Relaxed structures from a DFT study of an O vacancy near the interface of orthorhombic Hf0.5Zr0.5O2(100) on amorphous SiO2

They can include metastable forms and reference structures, such as a clean host or a free molecule. Learned potentials proposed many of the starting structures, and made any amorphous part.

A periodic cell (Hf50O347Si74Zr50, charge +1, net moment 1 μB), relaxed in HSE06:
521
Lattice="11.3553 11.343 0 -11.2586 11.343 0 0 0 25.8547" pbc="T T T"
O -1.569 7.955 0.037
O -1.557 19.309 0.021
O 3.059 5.856 0.108
O -0.109 10.238 0.07
O -0.042 21.571 0.065
O -6.33 7.632 0.229
O -4.008 8.828 0.231
O -4.518 12.374 0.22
O 6.8 12.405 0.189
O 2.943 17.333 0.156
O 0.423 6.771 0.334
O 5.02 7.63 0.252
O 7.299 8.867 0.252
O 9.371 13.228 0.284
O -1.988 13.297 0.303
O 0.411 18.117 0.312
O -8.831 10.918 0.359
O 2.446 10.895 0.359
O 4.957 15.472 0.405
Zr -2.182 4.121 0.96
Hf 1.124 4.953 1.001
Hf -7.738 9.268 1.029
Hf 3.573 9.293 1.044
Zr -8.858 13.152 0.976
Zr 2.459 13.171 0.962
Zr -2.135 15.476 0.969
Hf 1.159 16.316 0.963
Zr 0.007 8.579 1.23
Zr 0.044 19.914 1.222
Zr -4.463 10.63 1.295
Zr 6.833 10.689 1.295
Zr 4.706 17.172 1.302
Zr 4.653 5.933 1.431
Hf -3.064 7.379 1.399
Hf 10.506 11.932 1.44
Hf -0.808 11.958 1.442
Hf -5.302 14.078 1.449
Hf 5.966 14.122 1.368
Hf -3.021 18.745 1.394
O 8.787 10.748 1.761
O -2.515 10.774 1.755
O -7.023 13.022 1.806
O 4.286 12.96 1.788
O -0.384 3.723 1.863
O -4.705 6.202 1.869
O 1.887 8.462 1.902
O -0.355 15.073 1.859
O -4.635 17.516 1.852
O 1.921 19.812 1.885
O -5.996 10.118 2.42
O 5.302 10.072 2.405
O 7.736 14.668 2.438
O 2.06 14.753 2.445
O 0.911 1.084 2.463
O 2.005 3.383 2.466
O 0.97 12.441 2.46
O -3.578 14.673 2.469
O -2.416 5.612 2.593
O 3.109 5.584 2.629
O 4.181 7.849 2.646
O -1.411 7.941 2.574
O -2.361 16.952 2.592
O -1.361 19.272 2.568
O -7.142 7.928 2.652
O -0.282 10.24 2.694
O 3.247 16.936 2.653
O -0.236 21.566 2.699
O -4.811 12.426 2.765
O 6.513 12.36 2.756
O -3.832 8.734 2.917
O 7.48 8.69 2.95
O -6.018 15.48 2.882
O 0.756 17.519 2.932
O 0.687 6.186 2.954
O -8.303 10.788 3.031
O 3.007 10.754 3.03
O 5.339 15.403 2.996
O -1.521 1.631 3.102
O -1.467 12.985 3.108
Zr 0.233 2.842 3.637
Zr 2.4 7.343 3.642
Zr -6.688 11.855 3.64
Zr 4.628 11.857 3.622
Zr 0.306 14.201 3.629
Zr 2.483 18.682 3.621
Zr -4.249 5.12 3.659
Zr -2.038 9.704 3.73
Zr 9.264 9.696 3.734
Zr -4.174 16.477 3.671
Hf 3.399 4.085 4.025
Hf -1.013 6.311 4.036
Hf -5.655 8.603 3.967
Hf 5.659 8.606 3.974
Hf -10.06 10.884 3.994
Hf 1.251 10.896 3.99
Hf 7.992 13.159 4.029
Hf 3.478 15.433 4.022
Hf -0.942 17.651 4.027
Hf -3.296 13.158 4.055
O 5.833 6.539 4.448
O -0.96 4.256 4.532
O -5.465 6.551 4.468
O 1.249 8.812 4.504
O -3.209 11.112 4.523
O 8.105 11.107 4.533
O 3.564 13.347 4.467
O -7.729 13.364 4.48
O -0.908 15.599 4.529
O 1.312 20.147 4.505
O 0.514 1.284 5.035
O -6.238 10.355 5.034
O 5.07 10.354 5.03
O 0.561 12.638 5.032
O 2.758 5.821 5.111
O -1.737 8.107 5.06
O -3.967 14.916 5.056
O 7.35 14.91 5.061
O 2.809 17.171 5.116
O -1.682 19.442 5.059
O 1.68 3.557 5.236
O -2.833 5.832 5.228
O 1.736 14.903 5.233
O -2.782 17.177 5.218
O -7.35 8.09 5.26
O 3.95 8.087 5.252
O -0.59 10.39 5.276
O 6.252 12.645 5.349
O -0.538 21.725 5.278
O -5.046 12.642 5.364
O 0.196 6.552 5.718
O -4.328 8.835 5.652
O 6.972 8.828 5.654
O -8.813 11.11 5.707
O 2.485 11.107 5.708
O 9.231 13.38 5.748
O -6.555 15.62 5.676
O 4.744 15.622 5.706
O 0.244 17.887 5.716
O -2.077 13.386 5.761
Zr -2.202 4.089 6.309
Zr 4.575 6.35 6.283
Zr 0.072 8.644 6.283
Zr -4.449 10.893 6.302
Zr 6.856 10.9 6.296
Zr -8.951 13.151 6.299
Zr 2.361 13.154 6.291
Zr -2.144 15.439 6.313
Zr 4.625 17.699 6.286
Zr 0.128 19.981 6.279
Hf -3.188 7.438 6.599
Hf -7.656 9.691 6.619
Hf 3.65 9.692 6.616
Hf -0.888 11.988 6.625
Hf 10.411 11.984 6.621
Hf -3.133 18.784 6.598
Hf 1.356 5.147 6.666
Hf -5.404 14.235 6.671
Hf 5.905 14.234 6.669
Hf 1.418 16.49 6.662
O -4.882 6.257 7.112
O 1.923 8.585 7.128
O -4.832 17.596 7.098
O 1.973 19.929 7.134
O -0.364 4.004 7.175
O -2.627 10.861 7.179
O 8.677 10.855 7.18
O -7.127 13.116 7.197
O 4.182 13.109 7.191
O -0.313 15.347 7.174
O 0.826 1.147 7.596
O -1.414 7.971 7.641
O 0.881 12.491 7.595
O -1.361 19.313 7.64
O 3.144 5.678 7.676
O -5.901 10.252 7.654
O 5.407 10.25 7.65
O -3.633 14.794 7.714
O 7.673 14.793 7.719
O 3.197 17.023 7.686
O -2.537 5.707 7.844
O -0.273 10.235 7.829
O -2.485 17.05 7.837
O -0.226 21.576 7.83
O 1.984 3.412 7.94
O -7.035 7.999 7.865
O 4.272 7.996 7.857
O 2.036 14.757 7.939
O -4.742 12.523 7.993
O 6.567 12.52 7.986
O 0.76 6.291 8.337
O -3.788 8.598 8.311
O 7.522 8.59 8.309
O 0.811 17.635 8.335
O -1.533 1.779 8.415
O -8.237 10.846 8.365
O 3.072 10.84 8.364
O -1.481 13.124 8.418
O -6.017 15.333 8.406
O 5.293 15.325 8.416
Zr -4.367 5.235 8.918
Zr 2.504 7.449 8.879
Zr -2.083 9.754 8.891
Zr 9.225 9.753 8.89
Zr -4.316 16.579 8.912
Zr 2.554 18.79 8.884
Zr 0.178 2.898 8.956
Zr -6.514 11.998 8.971
Zr 4.793 11.999 8.967
Zr 0.232 14.242 8.956
Hf -1.095 6.434 9.184
Hf -10.083 10.837 9.151
Hf 1.227 10.838 9.152
Hf -1.042 17.777 9.182
Hf -5.601 8.722 9.293
Hf 5.706 8.723 9.286
Hf 3.426 4.049 9.355
Hf -3.322 13.285 9.356
Hf 7.982 13.286 9.357
Hf 3.476 15.395 9.357
O 1.219 8.786 9.649
O -5.596 6.632 9.682
O 5.711 6.631 9.674
O 1.268 20.129 9.651
O -0.985 4.375 9.828
O -0.934 15.717 9.826
O -2.996 11.298 9.972
O 8.309 11.298 9.97
O -7.715 13.33 9.998
O 3.59 13.329 9.995
O 0.643 1.233 10.103
O 0.692 12.577 10.102
O 2.738 5.843 10.245
O -1.7 8.175 10.227
O -6.136 10.487 10.247
O 5.17 10.486 10.243
O -1.648 19.517 10.225
O 2.785 17.187 10.252
O -2.887 5.991 10.4
O -0.585 10.395 10.363
O -3.948 15.069 10.401
O 7.357 15.068 10.409
O -2.838 17.334 10.393
O -0.538 21.738 10.362
O -7.408 8.219 10.542
O 3.899 8.217 10.533
O 1.612 3.559 10.627
O -5.055 12.815 10.637
O 6.25 12.815 10.633
O 1.661 14.902 10.63
O -4.274 8.982 10.932
O 7.034 8.983 10.925
O 0.014 6.575 11.007
O -6.585 15.671 11.039
O 4.719 15.672 11.045
O 0.063 17.917 11.008
O -2.139 2.233 11.137
O -9.035 10.865 11.115
O 2.274 10.866 11.113
O -2.092 13.576 11.139
Zr 4.46 6.424 11.439
Zr 0.132 8.684 11.445
Zr 4.506 17.768 11.447
Zr 0.182 20.028 11.445
Zr -2.263 4.298 11.497
Zr -9.082 12.91 11.519
Zr 2.225 12.912 11.518
Zr -2.213 15.641 11.492
Zr -4.566 10.985 11.689
Zr 6.742 10.985 11.684
Hf -1.272 11.773 11.667
Hf 10.035 11.774 11.666
Hf -3.07 7.581 11.833
Hf -3.019 18.925 11.827
Hf 1.232 5.283 11.851
Hf 1.279 16.625 11.857
O -4.92 6.41 12.149
O 6.388 6.411 12.141
Hf -5.352 14.409 12.112
Hf 5.954 14.411 12.115
O 1.825 8.261 12.276
Hf -7.953 9.525 12.317
Hf 3.356 9.524 12.309
O 1.872 19.606 12.282
O -0.441 4.01 12.516
O -0.396 15.351 12.522
O 0.271 1.504 12.599
O -2.852 11.15 12.593
O 8.456 11.149 12.59
O 0.321 12.846 12.598
O 3.009 5.835 12.821
O 3.053 17.18 12.828
O -1.413 8.208 12.877
O -0.343 10.351 12.941
O -1.364 19.552 12.875
O -0.292 21.695 12.937
O -2.526 5.83 12.987
O -7.796 12.347 12.968
O 3.513 12.352 12.966
O -2.478 17.175 12.978
O -6.138 10.416 13.083
O 5.168 10.418 13.078
O -5.182 12.633 13.139
O 6.126 12.633 13.136
O -6.687 7.769 13.173
O 4.621 7.77 13.164
O -3.805 15.185 13.218
O 7.501 15.184 13.224
O 1.891 3.291 13.27
O 1.934 14.635 13.28
Si 0.279 2.887 13.413
Si 0.322 14.225 13.419
O -4.016 8.32 13.518
O 7.292 8.322 13.511
Si -5.196 7.271 13.563
Si 6.112 7.273 13.555
O -6.732 14.778 13.562
O 4.573 14.781 13.566
O 0.808 5.868 13.767
Si -6.473 11.869 13.786
Si 4.835 11.87 13.782
O 0.852 17.213 13.773
Si -0.968 9.299 14.02
Si -0.92 20.645 14.016
Si -3.492 5.184 14.143
Si -3.443 16.53 14.134
O -8.596 9.878 14.177
O 2.711 9.878 14.168
Si 2.283 6.141 14.314
Si 2.327 17.486 14.322
Si 3.163 3.524 14.381
Si 3.21 14.869 14.387
O -4.814 6.056 14.607
O -4.766 17.401 14.599
O 0.314 8.739 14.808
O 0.359 20.088 14.811
O -0.272 2.683 14.866
O -0.24 14.006 14.866
O -2.094 9.611 15.136
O 9.21 9.617 15.127
O 2.899 4.905 15.164
O 2.542 7.459 15.181
Si 1.882 8.943 15.172
O 2.944 16.25 15.17
O 2.582 18.804 15.192
Si 1.926 20.29 15.182
O -6.509 12.022 15.411
O 4.801 12.022 15.407
O -2.616 5.002 15.483
O -8.396 13.712 15.477
O 2.914 13.713 15.482
O -2.563 16.35 15.47
O -10.899 11.647 15.992
O 0.405 11.635 15.998
Si -0.246 1.777 16.203
Si -0.209 13.105 16.207
O -1.788 7.36 16.449
Si -7.163 13.18 16.371
Si 4.15 13.178 16.372
O -1.731 18.71 16.441
O -6.198 14.489 16.535
O 5.115 14.487 16.54
Si -2.082 8.948 16.631
O -1.755 12.911 16.627
O 9.559 12.934 16.609
Si -2.034 20.297 16.621
Si -1.903 5.776 16.727
O 1.798 9.553 16.688
Si -1.846 17.125 16.712
O 1.837 20.906 16.696
O -0.456 16.362 17.044
O -0.509 5.021 17.058
Si 0.562 10.486 17.154
Si 0.601 21.845 17.154
O 0.545 2.647 17.31
O 0.584 13.982 17.308
O -3.768 14.407 17.34
O -3.503 9.154 17.434
O 7.801 9.156 17.417
O -0.837 9.671 17.395
O 7.543 14.405 17.353
O -0.799 21.032 17.39
Si -5.229 14.92 17.753
Si 6.081 14.916 17.763
O 3.716 12.742 17.876
O -7.597 12.753 17.879
Si -2.56 13.515 17.885
Si 8.757 13.512 17.88
Si -0.22 3.821 18.122
O -2.689 5.574 18.106
Si -0.175 15.165 18.112
O -5.175 16.498 18.134
O 6.133 16.494 18.15
O -2.637 16.919 18.087
O -10.449 11.328 18.515
O 0.887 11.297 18.519
O -1.562 3.104 18.713
O -3.172 12.304 18.743
O 8.167 12.276 18.716
O -1.521 14.455 18.706
Si -4.224 8.914 18.895
Si 7.103 8.919 18.888
Si -3.983 5.807 19.002
Si -3.931 17.153 18.981
O -5.719 14.099 19.054
O 5.59 14.088 19.057
O -5.838 9.057 19.18
O 5.497 9.089 19.189
O 0.674 4.334 19.338
O -4 7.378 19.295
O 7.308 7.378 19.275
Si -7.02 13.193 19.348
Si 4.284 13.188 19.346
O 0.718 15.681 19.325
O 1.301 6.893 19.703
O 1.345 18.239 19.692
O 7.848 9.932 19.902
O -3.52 9.954 19.913
Si 0.335 10.922 19.99
Si -2.792 11.385 20.01
Si 8.524 11.389 20.011
Si 0.384 22.283 19.994
O 0.596 9.355 20.122
O -1.222 11.193 20.083
O -6.574 11.87 20.134
O 4.73 11.874 20.147
O 0.617 20.706 20.073
O 10.098 11.255 20.162
O -3.854 5.052 20.417
Si 1.187 5.426 20.376
O -8.211 8.722 20.423
O 3.129 8.699 20.414
O -7.96 13.996 20.414
O 3.329 13.997 20.393
O -3.796 16.395 20.392
Si 1.218 16.774 20.368
Si 1.597 8.214 20.593
Si -6.605 8.79 20.605
Si 4.73 8.803 20.61
Si 1.61 19.57 20.575
O 2.66 5.089 20.913
O 2.681 16.429 20.926
O -10.215 11.752 21.152
O 1.029 11.775 21.154
O 5.123 15.679 21.242
O 5.266 7.461 21.347
O -3.209 12.175 21.334
O 8.014 12.18 21.297
O -6.164 15.684 21.265
Si 3.576 3.897 21.448
O -6.104 7.441 21.351
Si 3.607 15.233 21.438
O 0.231 5.504 21.686
O -6.223 9.935 21.691
O 5.076 9.945 21.71
Si -6.559 11.501 21.713
Si 4.724 11.509 21.726
Si -4.644 15.949 21.683
Si 6.634 15.942 21.695
O 0.239 16.863 21.66
O 1.153 7.906 22.125
O 1.126 19.277 22.098
O -3.99 14.589 22.233
O 7.286 14.584 22.253
O -7.964 11.746 22.419
O 3.299 11.744 22.392
Si -3.997 12.998 22.434
Si 7.278 12.992 22.441
O -5.494 12.408 22.519
Si -9.54 11.957 22.585
Si 1.727 11.975 22.578
O 5.776 12.414 22.554
O -4.79 5.758 22.828
O -4.685 17.111 22.816
Si 0.514 17.957 22.828
Si 0.525 6.593 22.855
Si -5.824 7.005 22.885
Si 5.542 7.019 22.879
O 3.343 3.668 23.045
O 3.388 14.991 23.032
O 1.413 2.078 23.206
O 1.42 13.446 23.18
O 4.169 6.65 23.628
O -0.828 6.756 23.715
O -5.118 8.202 23.741
O -10.063 10.877 23.687
O 1.213 10.897 23.688
O 4.162 18.002 23.654
O -0.841 18.097 23.692
O 6.222 8.212 23.759
O 8.122 12.736 23.803
O -3.204 12.775 23.831
O 1.686 6.162 23.881
O 1.679 17.548 23.854
Si 2.535 14.174 24.143
Si 2.51 2.835 24.161
Si 2.927 6.864 24.663
Si 2.898 18.263 24.658
O -7.879 13.136 25.023
O 3.337 13.066 24.985
O 2.744 8.377 25.201
Si -5.398 8.653 25.244
O 2.747 19.793 25.159
Si -1.053 6.426 25.298
Si 5.921 8.672 25.258
Si -10.159 11.065 25.271
Si 1.124 11.082 25.273
Si 7.986 13.244 25.301
Si -3.381 13.261 25.327
Si -1.05 17.775 25.279
O 1.852 3.545 25.528
O 1.908 14.908 25.507
O -0.587 4.793 25.568
O -6.065 10.076 25.646
O 5.227 10.086 25.641
O -0.571 16.134 25.551
O -3.962 14.74 25.719
O 7.502 14.744 25.666
O 0.598 1.187 25.789
O -2.625 5.887 25.828
O 0.622 12.546 25.798
O -2.608 17.227 25.824
